Relaxed structures from a DFT study of gaseous HfH3(SH); name: trihydrido(sulfanyl)hafnium

They can include metastable forms and fragments. An ion may have rearranged or come apart. Learned potentials proposed many of the starting structures.

The neutral form of HfH3(SH) (4 H, 1 Hf and 1 S atoms, singlet), relaxed in ωB97X-D3(BJ):
6
pbc="F F F"
Hf -0.22 -0.087 -0.473
H -0.038 -1.721 -1.318
H -1.887 0.606 -0.876
H 1.111 1.073 -1.027
S 0 -0.365 1.904
H 1.035 0.495 1.789

The cation of HfH3(SH) (4 H, 1 Hf and 1 S atoms, charge +1, doublet), relaxed in ωB97X-D3(BJ):
6
pbc="F F F"
Hf 0.276 -0.967 -0.115
H 1.329 -0.147 -1.314
H -1.138 0.227 -1.048
H -0.464 0.475 -1.397
S 0.655 0.302 1.794
H -0.658 0.11 2.08

The anion of HfH3(SH) (4 H, 1 Hf and 1 S atoms, charge -1, doublet), relaxed in ωB97X-D3(BJ):
6
pbc="F F F"
Hf -0.026 -0.144 -0.502
H -0.035 -1.397 -1.967
H -1.794 0.591 -0.689
H 1.552 0.866 -0.944
S 0.198 -0.622 1.918
H 0.105 0.706 2.184

The neutral form of HfH2(SH) (3 H, 1 Hf and 1 S atoms, doublet), relaxed in ωB97X-D3(BJ):
5
pbc="F F F"
Hf 0.442 -0.327 -0.371
H 0.888 -1.974 -1.171
H 1.595 1.146 -0.583
S -1.589 -0.072 0.934
H -1.337 1.226 1.19

The cation of HfH2(SH) (3 H, 1 Hf and 1 S atoms, charge +1, singlet), relaxed in ωB97X-D3(BJ):
5
pbc="F F F"
Hf 0.169 -0.139 -0.909
H 0.94 -1.751 -0.733
H 1.347 1.078 -0.304
S -1.456 -0.19 0.745
H -0.999 1.002 1.202

The anion of HfH2(SH) (3 H, 1 Hf and 1 S atoms, charge -1, singlet), relaxed in ωB97X-D3(BJ):
5
pbc="F F F"
Hf 0.001 0.011 -0.034
H -1.37 -0.83 -1.067
H 1.681 -0.455 -0.818
S -0.097 -0.628 2.129
H -0.215 1.903 -0.209
